Relaxed crystal structures

Ga2CS (I-42d), relaxed in r2SCAN:
{"group": "I-42d", "cell": {"a": 5.072, "c": 9.809}, "sites": [["Ga", "8d", 0.176, 0.25, 0.125], ["C", "4a", 0, 0, 0], ["S", "4b", 0, 0, 0.5]]}

In2CS (I-42d), relaxed in r2SCAN:
{"group": "I-42d", "cell": {"a": 5.562, "c": 10.725}, "sites": [["In", "8d", 0.1802, 0.25, 0.125], ["C", "4a", 0, 0, 0], ["S", "4b", 0, 0, 0.5]]}
